Relaxed structures: P4/mbm Ta3B2(100) on R3m InGaZnO4(11-20)

5 cells of Ta3B2(100) on 2 of InGaZnO4(11-20), with [012] along [1-10-1]; the film is strained by +0.5% and −3.4% in the plane and +0.8% along its normal. The learned potential PET-MAD placed the film on the substrate, for up to three pairs of terminations. DFT then relaxed up to 6 Å on each side of the interface, with the rest of the substrate held and the rest of the film rigid, and the same atoms of each slab alone.

The interface (40 B, 22 Ga, 22 In, 88 O, 60 Ta and 22 Zn atoms), relaxed in r2SCAN+rVV10:
254
Lattice="1.911 8.5737 0 -11.4659 0 0 0 0 43.2" pbc="T T F"
O -7.577 4.18 6.685
O -1.844 4.18 6.685
O -7.63 7.833 6.715
O -1.897 7.833 6.715
O -5.42 2.14 6.795
O 0.313 2.14 6.795
O -9.683 5.733 6.828
O -3.95 5.733 6.828
In -9.531 3.436 6.943
In -3.798 3.436 6.943
Ga -7.837 6.018 6.956
Ga -2.104 6.018 6.956
Zn -11.1 0.28 7.054
Zn -5.367 0.28 7.054
O -4.706 8.067 8.323
O 1.027 8.067 8.323
Zn -6.638 8.566 8.337
Zn -0.905 8.566 8.337
O -8.553 2 8.355
O -2.82 2 8.355
In -6.665 3.05 8.356
In -0.932 3.05 8.356
Ga -4.809 6.088 8.437
Ga 0.924 6.088 8.437
O -6.696 6.097 8.5
O -0.963 6.097 8.5
O -4.853 4.138 8.669
O 0.88 4.138 8.669
O -7.597 8.072 10.049
O -1.864 8.072 10.049
O -5.755 1.94 10.085
O -0.022 1.94 10.085
In -9.554 2.963 10.112
In -3.821 2.963 10.112
O -7.678 4.095 10.079
O -1.945 4.095 10.079
Ga -7.65 6.053 10.117
Ga -1.917 6.053 10.117
O -9.55 6.177 10.094
O -3.817 6.177 10.094
Zn -9.534 8.552 10.106
Zn -3.801 8.552 10.106
Zn -8.599 0.006 11.742
Zn -2.867 0.006 11.742
O -8.599 1.974 11.742
O -2.867 1.974 11.742
In -6.688 3.033 11.742
In -0.956 3.033 11.742
O -10.51 4.107 11.742
O -4.777 4.107 11.742
O -6.688 6.074 11.742
Ga -4.777 6.055 11.742
O -0.956 6.074 11.742
Ga 0.956 6.055 11.742
O -4.777 8.024 11.742
O 0.956 8.024 11.742
Zn -5.733 0.006 13.397
Zn 0 0.006 13.397
O -5.733 1.974 13.397
O 0 1.974 13.397
In -9.555 3.033 13.397
In -3.822 3.033 13.397
O -7.644 4.107 13.397
O -1.911 4.107 13.397
O -9.555 6.074 13.397
Ga -7.644 6.055 13.397
O -3.822 6.074 13.397
Ga -1.911 6.055 13.397
O -7.644 8.024 13.397
O -1.911 8.024 13.397
Zn -8.599 0.006 15.052
Zn -2.867 0.006 15.052
O -8.599 1.974 15.052
O -2.867 1.974 15.052
In -6.688 3.033 15.052
In -0.956 3.033 15.052
O -10.51 4.107 15.052
O -4.777 4.107 15.052
O -6.688 6.074 15.052
Ga -4.777 6.055 15.052
O -0.956 6.074 15.052
Ga 0.956 6.055 15.052
O -4.777 8.024 15.052
O 0.956 8.024 15.052
Zn -5.733 0.006 16.707
Zn 0 0.006 16.707
O -5.733 1.974 16.707
O 0 1.974 16.707
In -9.555 3.033 16.707
In -3.822 3.033 16.707
O -7.644 4.107 16.707
O -1.911 4.107 16.707
O -9.555 6.074 16.707
Ga -7.644 6.055 16.707
O -3.822 6.074 16.707
Ga -1.911 6.055 16.707
O -7.644 8.024 16.707
O -1.911 8.024 16.707
Zn -8.599 0.006 18.362
Zn -2.867 0.006 18.362
O -8.599 1.974 18.362
O -2.867 1.974 18.362
In -6.688 3.033 18.362
In -0.956 3.033 18.362
O -10.51 4.107 18.362
O -4.777 4.107 18.362
O -6.688 6.074 18.362
Ga -4.777 6.055 18.362
O -0.956 6.074 18.362
Ga 0.956 6.055 18.362
O -4.777 8.024 18.362
O 0.956 8.024 18.362
Zn -11.341 0.078 19.925
Ga -1.961 6.075 19.933
O -2.033 8.062 19.913
Zn -5.83 0.004 20.023
In -9.526 3.084 20.042
O -7.591 4.085 20.022
O -1.913 4.146 20.027
O -9.534 6.044 19.993
O -3.852 6.027 19.99
O -5.743 1.953 20.068
O 0.029 2.032 20.059
In -3.826 3.035 20.07
Ga -7.646 6.023 20.057
O -7.567 8.001 20.073
Zn -2.668 0.058 21.269
O -0.84 6.383 21.417
Ga -5.002 5.902 21.54
O -2.761 1.93 21.604
Ga 0.992 6.104 21.631
O -4.96 7.772 21.604
O 1.113 8.112 21.584
Zn -8.578 0.187 21.7
In -1.017 3.146 21.697
O -10.518 4.137 21.715
O -4.793 4.098 21.717
O -8.592 2.137 21.751
In -6.593 2.967 21.778
O -6.907 5.823 21.853
Ga -2.03 6.316 22.928
Zn -3.588 8.179 23.008
O -6.322 1.313 23.194
O -1.403 4.519 23.246
Zn -0.201 0.084 23.33
O -9.647 6.155 23.314
O -7.673 8.106 23.259
In -9.416 3.56 23.482
Ga -7.723 6.124 23.591
In -2.679 1.228 24.174
O -6.001 3.548 24.407
O -0.796 6.787 24.372
O -3.464 5.311 24.502
O -10.498 1.591 24.758
Ta -6.612 1.605 25.108
Ta -7.469 8.455 25.223
Ta -4.151 3.494 25.328
Ta -1.389 4.909 25.254
Ta 1.16 6.709 25.271
B -4.533 1.235 25.81
B -8.017 6.335 25.792
B -1.949 2.861 25.86
B 0.78 4.579 25.862
B -5.346 8.08 25.856
Ta -0.467 0.894 26.107
Ta -6.712 4.356 26.122
Ta -9.324 2.585 26.165
Ta -4.015 6.088 26.244
Ta -1.306 7.716 26.236
B -7.979 0.641 27.033
B -8.791 7.487 27.002
B -5.304 2.35 27.053
B -2.658 4.015 27.082
B 0.031 5.72 27.08
Ta -9.107 5.112 27.439
Ta -3.721 8.549 27.434
Ta -2.98 1.665 27.475
Ta -0.316 3.369 27.479
Ta -6.433 6.843 27.463
Ta -10.065 0.846 28.285
Ta -7.393 2.587 28.283
Ta -4.736 4.296 28.299
Ta -2.046 5.991 28.288
Ta 0.633 7.711 28.289
B -0.922 1.433 28.744
B -9.702 3.166 28.74
B -7.04 4.889 28.737
B -4.355 6.605 28.744
B -1.68 8.303 28.741
Ta -7.615 0.056 29.434
Ta -4.951 1.768 29.435
Ta -2.274 3.472 29.441
Ta 0.402 5.187 29.443
Ta -8.391 6.906 29.43
B -0.172 0.336 30.077
B -8.96 2.055 30.07
B -6.295 3.774 30.078
B -3.619 5.486 30.082
B -0.934 7.195 30.079
Ta -2.498 0.956 30.53
Ta 0.177 2.671 30.53
Ta -8.613 4.386 30.53
Ta -5.938 6.101 30.53
Ta -3.263 7.815 30.53
Ta -9.569 0.099 31.428
Ta -6.894 1.813 31.428
Ta -4.218 3.528 31.428
Ta -1.543 5.243 31.428
Ta 1.132 6.958 31.428
B -4.573 1.195 31.865
B -1.898 2.909 31.865
B 0.778 4.624 31.865
B -8.013 6.339 31.865
B -5.338 8.054 31.865
Ta -0.557 0.908 32.518
Ta -9.348 2.622 32.518
Ta -6.672 4.337 32.518
Ta -3.997 6.052 32.518
Ta -1.321 7.767 32.518
B -7.995 0.597 33.202
B -5.32 2.312 33.202
B -2.644 4.027 33.202
B 0.031 5.742 33.202
B -8.759 7.456 33.202
Ta -3.006 1.712 33.645
Ta -0.331 3.427 33.645
Ta -9.121 5.141 33.645
Ta -6.446 6.856 33.645
Ta -3.771 8.571 33.645
Ta -10.07 0.834 34.481
Ta -7.395 2.549 34.481
Ta -4.72 4.264 34.481
Ta -2.044 5.979 34.481
Ta 0.631 7.693 34.481
B -0.966 1.514 34.889
B -9.756 3.229 34.889
B -7.081 4.944 34.889
B -4.406 6.659 34.889
B -1.73 8.373 34.889
Ta -7.618 0.055 35.779
Ta -4.942 1.77 35.779
Ta -2.267 3.485 35.779
Ta 0.408 5.199 35.779
Ta -8.382 6.914 35.779
B -0.226 0.389 36.079
B -9.017 2.104 36.079
B -6.341 3.819 36.079
B -3.666 5.534 36.079
B -0.991 7.248 36.079
Ta -2.394 0.804 36.574
Ta 0.282 2.519 36.574
Ta -8.509 4.234 36.574
Ta -5.833 5.948 36.574
Ta -3.158 7.663 36.574

The strained slab of P4/mbm Ta3B2(100) alone (40 B and 60 Ta atoms), relaxed in r2SCAN+rVV10:
100
Lattice="1.911 8.5737 0 -11.4659 0 0 0 0 25.6" pbc="T T F"
Ta -6.808 1.675 7.172
Ta -4.133 3.39 7.172
Ta -1.457 5.105 7.172
Ta 1.218 6.82 7.172
Ta -7.573 8.534 7.172
B -4.639 1.271 7.662
B -1.964 2.986 7.663
B 0.711 4.7 7.663
B -8.079 6.415 7.663
B -5.404 8.13 7.663
Ta -0.558 0.911 7.988
Ta -9.349 2.626 7.988
Ta -6.673 4.34 7.988
Ta -3.998 6.055 7.988
Ta -1.322 7.77 7.988
B -8.044 0.653 8.88
B -5.369 2.367 8.88
B -2.693 4.082 8.88
B -0.018 5.797 8.88
B -8.808 7.512 8.88
Ta -2.985 1.664 9.266
Ta -0.31 3.379 9.266
Ta -9.1 5.093 9.266
Ta -6.425 6.808 9.266
Ta -3.749 8.523 9.266
Ta -10.085 0.855 10.122
Ta -7.41 2.57 10.122
Ta -4.735 4.285 10.122
Ta -2.059 6 10.122
Ta 0.616 7.714 10.122
B -0.921 1.439 10.564
B -9.712 3.153 10.564
B -7.037 4.868 10.564
B -4.361 6.583 10.564
B -1.686 8.298 10.564
Ta -7.628 0.037 11.249
Ta -4.952 1.751 11.249
Ta -2.277 3.466 11.249
Ta 0.399 5.181 11.249
Ta -8.392 6.896 11.249
B -0.182 0.332 11.906
B -8.973 2.046 11.906
B -6.297 3.761 11.906
B -3.622 5.476 11.906
B -0.947 7.19 11.906
Ta -2.507 0.949 12.352
Ta 0.168 2.664 12.352
Ta -8.623 4.379 12.352
Ta -5.947 6.094 12.352
Ta -3.272 7.808 12.352
Ta -9.578 0.092 13.25
Ta -6.903 1.806 13.25
Ta -4.228 3.521 13.25
Ta -1.552 5.236 13.25
Ta 1.123 6.951 13.25
B -4.582 1.188 13.687
B -1.907 2.902 13.687
B 0.768 4.617 13.687
B -8.022 6.332 13.687
B -5.347 8.047 13.687
Ta -0.566 0.901 14.34
Ta -9.357 2.615 14.34
Ta -6.681 4.33 14.34
Ta -4.006 6.045 14.34
Ta -1.331 7.76 14.34
B -8.004 0.59 15.024
B -5.329 2.305 15.024
B -2.653 4.02 15.024
B 0.022 5.735 15.024
B -8.769 7.449 15.024
Ta -3.016 1.705 15.467
Ta -0.34 3.42 15.467
Ta -9.131 5.134 15.467
Ta -6.455 6.849 15.467
Ta -3.78 8.564 15.467
Ta -10.079 0.827 16.303
Ta -7.404 2.542 16.303
Ta -4.729 4.257 16.303
Ta -2.053 5.971 16.303
Ta 0.622 7.686 16.303
B -0.975 1.508 16.711
B -9.766 3.222 16.711
B -7.09 4.937 16.711
B -4.415 6.652 16.711
B -1.74 8.366 16.711
Ta -7.627 0.048 17.601
Ta -4.952 1.763 17.601
Ta -2.276 3.478 17.601
Ta 0.399 5.192 17.601
Ta -8.391 6.907 17.601
B -0.235 0.382 17.901
B -9.026 2.097 17.901
B -6.351 3.812 17.901
B -3.675 5.527 17.901
B -1 7.241 17.901
Ta -2.403 0.797 18.397
Ta 0.273 2.512 18.397
Ta -8.518 4.226 18.397
Ta -5.843 5.941 18.397
Ta -3.167 7.656 18.397

The interface (40 B, 22 Ga, 22 In, 88 O, 60 Ta and 22 Zn atoms), relaxed in r2SCAN+rVV10:
254
Lattice="1.911 8.5737 0 -11.4659 0 0 0 0 43.2" pbc="T T F"
O -7.577 4.18 6.711
O -1.844 4.18 6.711
O -7.63 7.833 6.741
O -1.897 7.833 6.741
O -5.42 2.14 6.821
O 0.313 2.14 6.821
O -9.683 5.733 6.854
O -3.95 5.733 6.854
In -9.531 3.436 6.968
In -3.798 3.436 6.968
Ga -7.837 6.018 6.982
Ga -2.104 6.018 6.982
Zn -11.1 0.28 7.08
Zn -5.367 0.28 7.08
O -4.706 8.067 8.349
O 1.027 8.067 8.349
O -8.553 2 8.381
O -2.82 2 8.381
In -6.665 3.05 8.382
In -0.932 3.05 8.382
Zn -6.638 8.566 8.363
Zn -0.905 8.566 8.363
O -6.696 6.097 8.526
Ga -4.809 6.088 8.463
O -0.963 6.097 8.526
Ga 0.924 6.088 8.463
O -4.853 4.138 8.695
O 0.88 4.138 8.695
O -5.755 1.94 10.111
O -0.022 1.94 10.111
In -9.554 2.963 10.138
In -3.821 2.963 10.138
O -7.678 4.095 10.105
O -1.945 4.095 10.105
Ga -7.65 6.053 10.142
Ga -1.917 6.053 10.142
O -9.55 6.177 10.12
O -3.817 6.177 10.12
O -7.597 8.072 10.075
O -1.864 8.072 10.075
Zn -9.534 8.552 10.131
Zn -3.801 8.552 10.131
Zn -8.599 0.006 11.768
Zn -2.867 0.006 11.768
O -8.599 1.974 11.768
O -2.867 1.974 11.768
In -6.688 3.033 11.768
In -0.956 3.033 11.768
O -10.51 4.107 11.768
O -4.777 4.107 11.768
O -6.688 6.074 11.768
Ga -4.777 6.055 11.768
O -0.956 6.074 11.768
Ga 0.956 6.055 11.768
O -4.777 8.024 11.768
O 0.956 8.024 11.768
Zn -5.733 0.006 13.422
Zn 0 0.006 13.422
O -5.733 1.974 13.422
O 0 1.974 13.422
In -9.555 3.033 13.422
In -3.822 3.033 13.422
O -7.644 4.107 13.422
O -1.911 4.107 13.422
O -9.555 6.074 13.422
Ga -7.644 6.055 13.422
O -3.822 6.074 13.422
Ga -1.911 6.055 13.422
O -7.644 8.024 13.422
O -1.911 8.024 13.422
Zn -8.599 0.006 15.078
Zn -2.867 0.006 15.078
O -8.599 1.974 15.078
O -2.867 1.974 15.078
In -6.688 3.033 15.078
In -0.956 3.033 15.078
O -10.51 4.107 15.078
O -4.777 4.107 15.078
O -6.688 6.074 15.078
Ga -4.777 6.055 15.078
O -0.956 6.074 15.078
Ga 0.956 6.055 15.078
O -4.777 8.024 15.078
O 0.956 8.024 15.078
Zn -5.733 0.006 16.732
Zn 0 0.006 16.732
O -5.733 1.974 16.732
O 0 1.974 16.732
In -9.555 3.033 16.732
In -3.822 3.033 16.732
O -7.644 4.107 16.732
O -1.911 4.107 16.732
O -9.555 6.074 16.732
Ga -7.644 6.055 16.732
O -3.822 6.074 16.732
Ga -1.911 6.055 16.732
O -7.644 8.024 16.732
O -1.911 8.024 16.732
Zn -8.599 0.006 18.387
Zn -2.867 0.006 18.387
O -8.599 1.974 18.387
O -2.867 1.974 18.387
In -6.688 3.033 18.387
In -0.956 3.033 18.387
O -10.51 4.107 18.387
O -4.777 4.107 18.387
O -6.688 6.074 18.387
Ga -4.777 6.055 18.387
O -0.956 6.074 18.387
Ga 0.956 6.055 18.387
O -4.777 8.024 18.387
O 0.956 8.024 18.387
O -5.62 1.908 19.914
O -3.705 6.031 19.916
O -7.668 4.061 20.016
Ga -7.697 5.995 20.015
O -7.736 7.96 19.956
Zn -3.739 8.533 19.978
Zn -0.021 0.014 20.072
O -0.011 1.976 20.068
In -3.753 3.045 20.105
In -9.585 3.055 20.057
O -1.817 4.145 20.135
O -9.628 6.027 20.079
Ga -1.817 6.061 20.124
O -1.828 8.014 20.099
Ga -4.752 5.987 21.446
In -6.655 2.694 21.528
O -4.88 7.944 21.451
Zn -2.654 0.092 21.591
O -8.687 1.861 21.608
O -6.667 6.125 21.596
Zn -6.792 8.466 21.585
O -2.759 1.981 21.699
O -4.873 4.079 21.672
In -0.945 2.997 21.759
Ga 0.998 6.06 21.771
O 0.902 4.048 21.861
O -0.897 6.286 21.89
O 1.099 8.093 21.894
O -3.528 6.139 22.895
O -5.793 1.419 23.041
O -7.429 3.777 23.041
O -9.168 6.005 23.099
Ga -7.148 5.559 23.314
Zn -4.318 7.911 23.309
In -9.281 2.864 23.432
O -7.59 8.359 23.395
O -1.672 4.117 23.524
Ga -1.828 6.042 23.62
Zn -0.129 0.031 23.744
In -4.812 4.133 23.888
O -0.544 2.063 24.018
O -3.299 0.861 24.292
Ta -2.576 2.681 24.749
Ta -5.286 1.203 24.835
Ta -0.076 4.229 24.932
Ta -6.471 7.999 24.922
Ta -9.068 6.123 25.022
B -1.293 6.223 25.71
B -6.603 2.909 25.949
B -3.889 4.641 25.921
B 1.379 7.994 25.86
B -9.306 1.208 26.01
Ta -2.857 0.048 26.097
Ta -6.438 5.341 26.074
Ta -3.738 7.057 26.054
Ta -0.234 1.817 26.193
Ta -9.032 3.539 26.227
Ta -7.257 0.972 27.081
Ta -4.574 2.674 27.083
Ta -1.919 4.333 27.078
Ta 0.703 6.067 27.097
Ta -8.066 7.83 27.119
B -4.935 0.331 27.373
B -2.283 2.009 27.404
B -5.744 7.225 27.395
B 0.37 3.751 27.453
B -8.44 5.504 27.454
Ta -4.417 5.233 28.106
Ta -1.754 6.907 28.099
Ta -0.969 0.058 28.168
Ta -9.747 1.803 28.203
Ta -7.072 3.528 28.162
B -5.713 1.479 28.835
B -3.049 3.184 28.844
B -0.392 4.89 28.848
B -6.481 8.343 28.843
B -9.182 6.614 28.854
Ta -3.401 0.839 29.249
Ta -6.847 6.016 29.25
Ta -4.166 7.723 29.237
Ta -0.737 2.563 29.261
Ta -9.532 4.292 29.273
Ta -5.123 3.434 30.146
Ta -2.46 5.149 30.142
Ta -10.482 0.002 30.162
Ta -7.794 1.718 30.161
Ta 0.21 6.858 30.155
B -1.334 0.619 30.589
B -10.124 2.334 30.589
B -7.449 4.048 30.589
B -4.774 5.763 30.589
B -2.098 7.478 30.589
Ta -5.356 0.914 31.265
Ta -2.681 2.629 31.265
Ta -0.006 4.344 31.265
Ta -8.796 6.059 31.265
Ta -6.121 7.773 31.265
B -9.377 1.209 31.924
B -6.702 2.924 31.924
B -4.026 4.639 31.924
B -1.351 6.353 31.924
B 1.324 8.068 31.924
Ta -2.914 0.124 32.372
Ta -0.239 1.839 32.372
Ta -9.029 3.554 32.372
Ta -6.354 5.269 32.372
Ta -3.678 6.984 32.372
Ta -7.296 0.96 33.25
Ta -4.621 2.675 33.25
Ta -1.946 4.389 33.25
Ta 0.73 6.104 33.25
Ta -8.061 7.819 33.25
B -4.981 0.352 33.741
B -2.306 2.067 33.741
B 0.369 3.782 33.741
B -8.421 5.497 33.741
B -5.746 7.211 33.741
Ta -0.961 0.053 34.326
Ta -9.751 1.768 34.326
Ta -7.076 3.483 34.326
Ta -4.401 5.197 34.326
Ta -1.725 6.912 34.326
B -5.753 1.506 35.015
B -3.078 3.221 35.015
B -0.403 4.936 35.015
B -9.193 6.651 35.015
B -6.518 8.365 35.015
Ta -3.422 0.884 35.552
Ta -0.747 2.599 35.552
Ta -9.538 4.314 35.552
Ta -6.862 6.029 35.552
Ta -4.187 7.743 35.552
Ta -10.52 0.034 36.315
Ta -7.845 1.749 36.315
Ta -5.17 3.463 36.315
Ta -2.494 5.178 36.315
Ta 0.181 6.893 36.315
B -1.298 0.551 36.518
B -10.088 2.265 36.518
B -7.413 3.98 36.518
B -4.738 5.695 36.518
B -2.062 7.41 36.518

The strained slab of P4/mbm Ta3B2(100) alone (40 B and 60 Ta atoms), relaxed in r2SCAN+rVV10:
100
Lattice="1.911 8.5737 0 -11.4659 0 0 0 0 25.6" pbc="T T F"
Ta -5.439 1.036 7.056
Ta -2.76 2.76 7.054
Ta -0.096 4.465 7.055
Ta -8.87 6.186 7.056
Ta -6.209 7.901 7.053
B -9.322 1.125 7.897
B -6.647 2.837 7.896
B -3.973 4.552 7.897
B -1.295 6.269 7.896
B 1.378 7.98 7.896
Ta -2.9 0.067 8.097
Ta -0.224 1.779 8.096
Ta -9.016 3.497 8.097
Ta -6.339 5.209 8.097
Ta -3.665 6.924 8.096
Ta -7.277 0.911 9.085
Ta -4.602 2.626 9.084
Ta -1.926 4.341 9.085
Ta 0.749 6.055 9.084
Ta -8.042 7.771 9.085
B -4.963 0.293 9.393
B -2.287 2.008 9.394
B 0.388 3.723 9.393
B -8.402 5.438 9.394
B -5.727 7.152 9.393
Ta -0.975 0.048 10.149
Ta -9.765 1.764 10.149
Ta -7.09 3.478 10.149
Ta -4.414 5.193 10.149
Ta -1.738 6.908 10.149
B -5.729 1.448 10.859
B -3.054 3.163 10.859
B -0.379 4.878 10.859
B -9.169 6.592 10.859
B -6.494 8.307 10.859
Ta -3.409 0.83 11.243
Ta -0.733 2.545 11.243
Ta -9.524 4.26 11.243
Ta -6.848 5.974 11.243
Ta -4.173 7.689 11.243
Ta -7.805 1.688 12.158
Ta -5.13 3.403 12.158
Ta -2.454 5.118 12.158
Ta 0.221 6.832 12.158
Ta -8.57 8.547 12.158
B -1.333 0.59 12.591
B -10.123 2.305 12.591
B -7.448 4.02 12.591
B -4.773 5.734 12.591
B -2.097 7.449 12.591
Ta -5.355 0.885 13.267
Ta -2.68 2.6 13.267
Ta -0.005 4.315 13.267
Ta -8.795 6.03 13.267
Ta -6.12 7.744 13.267
B -9.376 1.18 13.926
B -6.701 2.895 13.926
B -4.025 4.61 13.926
B -1.35 6.324 13.926
B 1.325 8.039 13.926
Ta -2.913 0.096 14.374
Ta -0.237 1.81 14.374
Ta -9.028 3.525 14.374
Ta -6.353 5.24 14.374
Ta -3.677 6.955 14.374
Ta -7.295 0.931 15.252
Ta -4.62 2.646 15.252
Ta -1.944 4.36 15.252
Ta 0.731 6.075 15.252
Ta -8.06 7.79 15.252
B -4.98 0.323 15.742
B -2.305 2.038 15.742
B 0.37 3.753 15.742
B -8.42 5.468 15.742
B -5.745 7.182 15.742
Ta -0.96 0.024 16.328
Ta -9.75 1.739 16.328
Ta -7.075 3.454 16.328
Ta -4.399 5.168 16.328
Ta -1.724 6.883 16.328
B -5.752 1.477 17.017
B -3.077 3.192 17.017
B -0.402 4.907 17.017
B -9.192 6.622 17.017
B -6.517 8.336 17.017
Ta -3.421 0.855 17.554
Ta -0.746 2.57 17.554
Ta -9.537 4.285 17.554
Ta -6.861 6 17.554
Ta -4.186 7.714 17.554
Ta -10.519 0.005 18.317
Ta -7.844 1.72 18.317
Ta -5.168 3.434 18.317
Ta -2.493 5.149 18.317
Ta 0.182 6.864 18.317
B -1.297 0.522 18.52
B -10.087 2.237 18.52
B -7.412 3.951 18.52
B -4.737 5.666 18.52
B -2.061 7.381 18.52
